Relaxed crystal structures

PbO2 (Pnma), relaxed in r2SCAN:
{"group": "Pnma", "cell": {"a": 21.176, "b": 3.418, "c": 4.665}, "sites": [["Pb", "4c", 0.0616, 0.25, 0.1524], ["Pb", "4c", 0.1898, 0.75, 0.3984], ["O", "4c", -0.0018, 0.75, 0.2433], ["O", "4c", 0.1294, 0.25, 0.5167], ["O", "4c", 0.1223, 0.75, 1.037], ["O", "4c", 0.2472, 0.25, 0.2563]]}

PbO2 (R-3m), relaxed in r2SCAN:
{"group": "R-3m", "cell": {"a": 3.448, "c": 11.864}, "sites": [["Pb", "3a", 0, 0, 0], ["O", "6c", 0, 0, 0.251]]}

PbO2 (Pm), relaxed in r2SCAN:
{"group": "Pm", "cell": {"a": 11.256, "b": 3.349, "c": 20.938, "beta": 103.21}, "sites": [["Pb", "1b", 0.7222, 0.5, 0.0556], ["Pb", "1a", 0.441, 0, 0.1095], ["Pb", "1b", 0.169, 0.5, 0.1737], ["Pb", "1a", 0.8839, 0, 0.2232], ["Pb", "1b", 0.6082, 0.5, 0.2785], ["Pb", "1a", 0.3378, 0, 0.3372], ["Pb", "1b", 0.0578, 0.5, 0.388], ["Pb", "1a", 0.7833, 0, 0.4449], ["Pb", "1b", 0.5064, 0.5, 0.5002], ["Pb", "1a", 0.2283, 0, 0.5533], ["Pb", "1b", 0.9557, 0.5, 0.6119], ["Pb", "1a", 0.6769, 0, 0.663], ["Pb", "1b", 0.4012, 0.5, 0.7175], ["Pb", "1a", 0.1322, 0, 0.7797], ["Pb", "1b", 0.845, 0.5, 0.8273], ["Pb", "1a", 0.5722, 0, 0.8862], ["O", "1a", 0.8104, 0, 0.0251], ["O", "1a", 0.6144, 0, 0.0804], ["O", "1b", 0.4959, 0.5, 0.181], ["O", "1b", 0.3742, 0.5, 0.0515], ["O", "1a", 0.2549, 0, 0.1387], ["O", "1a", 0.0513, 0, 0.183], ["O", "1b", 0.9604, 0.5, 0.2855], ["O", "1b", 0.8245, 0.5, 0.1597], ["O", "1a", 0.7186, 0, 0.2598], ["O", "1a", 0.5066, 0, 0.3057], ["O", "1b", 0.3992, 0.5, 0.4004], ["O", "1b", 0.2711, 0.5, 0.2722], ["O", "1a", 0.1665, 0, 0.3679], ["O", "1a", 0.9517, 0, 0.4091], ["O", "1b", 0.852, 0.5, 0.5092], ["O", "1b", 0.7161, 0.5, 0.3814], ["O", "1a", 0.6148, 0, 0.4811], ["O", "1a", 0.4001, 0, 0.5216], ["O", "1b", 0.2983, 0.5, 0.6167], ["O", "1b", 0.1618, 0.5, 0.4901], ["O", "1a", 0.0633, 0, 0.5913], ["O", "1a", 0.8435, 0, 0.63], ["O", "1b", 0.7448, 0.5, 0.7295], ["O", "1b", 0.6069, 0.5, 0.6025], ["O", "1a", 0.5155, 0, 0.7028], ["O", "1a", 0.2977, 0, 0.739], ["O", "1b", 0.1941, 0.5, 0.8382], ["O", "1b", 0.0467, 0.5, 0.7149], ["O", "1a", 0.9616, 0, 0.8254], ["O", "1a", 0.7486, 0, 0.8614], ["O", "1b", 0.594, 0.5, 0.9512], ["O", "1b", 0.5053, 0.5, 0.8219]]}

PbO2 (P2/m), relaxed in r2SCAN:
{"group": "P2/m", "cell": {"a": 7.102, "b": 3.31, "c": 18.353, "beta": 111.3}, "sites": [["Pb", "1a", 0, 0, 0], ["Pb", "2m", 0.4429, 0, 0.1907], ["Pb", "2m", 0.1461, 0, 0.3945], ["Pb", "2n", -0.0574, 0.5, 0.1852], ["Pb", "2n", 0.6499, 0.5, 0.3971], ["O", "2n", 0.1988, 0.5, 0.0536], ["O", "2n", 0.6157, 0.5, 0.1714], ["O", "2n", 0.2759, 0.5, 0.213], ["O", "2n", 0.3335, 0.5, 0.3873], ["O", "2n", -0.0351, 0.5, 0.4052], ["O", "2m", -0.0107, 0, 0.2665], ["O", "2m", -0.0972, 0, 0.1068], ["O", "2m", 0.7074, 0, 0.4772], ["O", "2m", 0.602, 0, 0.3166]]}

PbO2 (P2/m), relaxed in r2SCAN:
{"group": "P2/m", "cell": {"a": 18.12, "b": 3.356, "c": 20.697, "beta": 108.93}, "sites": [["Pb", "1g", 0.5, 0, 0.5], ["Pb", "2m", 0.6518, 0, 0.0661], ["Pb", "2n", 0.4744, 0.5, 0.1071], ["Pb", "2m", 0.2968, 0, 0.1483], ["Pb", "2n", 0.1087, 0.5, 0.1728], ["Pb", "2m", 0.9356, 0, 0.2226], ["Pb", "2n", 0.7486, 0.5, 0.2467], ["Pb", "2m", 0.5725, 0, 0.2869], ["Pb", "2n", 0.3957, 0.5, 0.325], ["Pb", "2m", 0.2142, 0, 0.3552], ["Pb", "2n", 0.0404, 0.5, 0.3987], ["Pb", "2m", 0.856, 0, 0.4245], ["Pb", "2n", 0.6798, 0.5, 0.4654], ["O", "2n", 0.7153, 0.5, 0.052], ["O", "2n", 0.5826, 0.5, 0.0878], ["O", "2m", 0.5046, 0, 0.1792], ["O", "2m", 0.4286, 0, 0.041], ["O", "2n", 0.3573, 0.5, 0.1238], ["O", "2n", 0.2212, 0.5, 0.147], ["O", "2m", 0.1516, 0, 0.2471], ["O", "2m", 0.0711, 0, 0.1107], ["O", "2n", 0.9936, 0.5, 0.1949], ["O", "2n", 0.8599, 0.5, 0.2218], ["O", "2m", 0.7962, 0, 0.3153], ["O", "2m", 0.7125, 0, 0.18], ["O", "2n", 0.6419, 0.5, 0.2733], ["O", "2n", 0.5043, 0.5, 0.3028], ["O", "2m", 0.4349, 0, 0.392], ["O", "2m", 0.3549, 0, 0.2551], ["O", "2n", 0.2854, 0.5, 0.3441], ["O", "2n", 0.1461, 0.5, 0.372], ["O", "2m", 0.079, 0, 0.466], ["O", "2m", 0.9989, 0, 0.3283], ["O", "2n", 0.9274, 0.5, 0.4137], ["O", "2n", 0.7882, 0.5, 0.4397], ["O", "2m", 0.7215, 0, 0.5341], ["O", "2m", 0.639, 0, 0.3964], ["O", "2n", 0.569, 0.5, 0.4862]]}
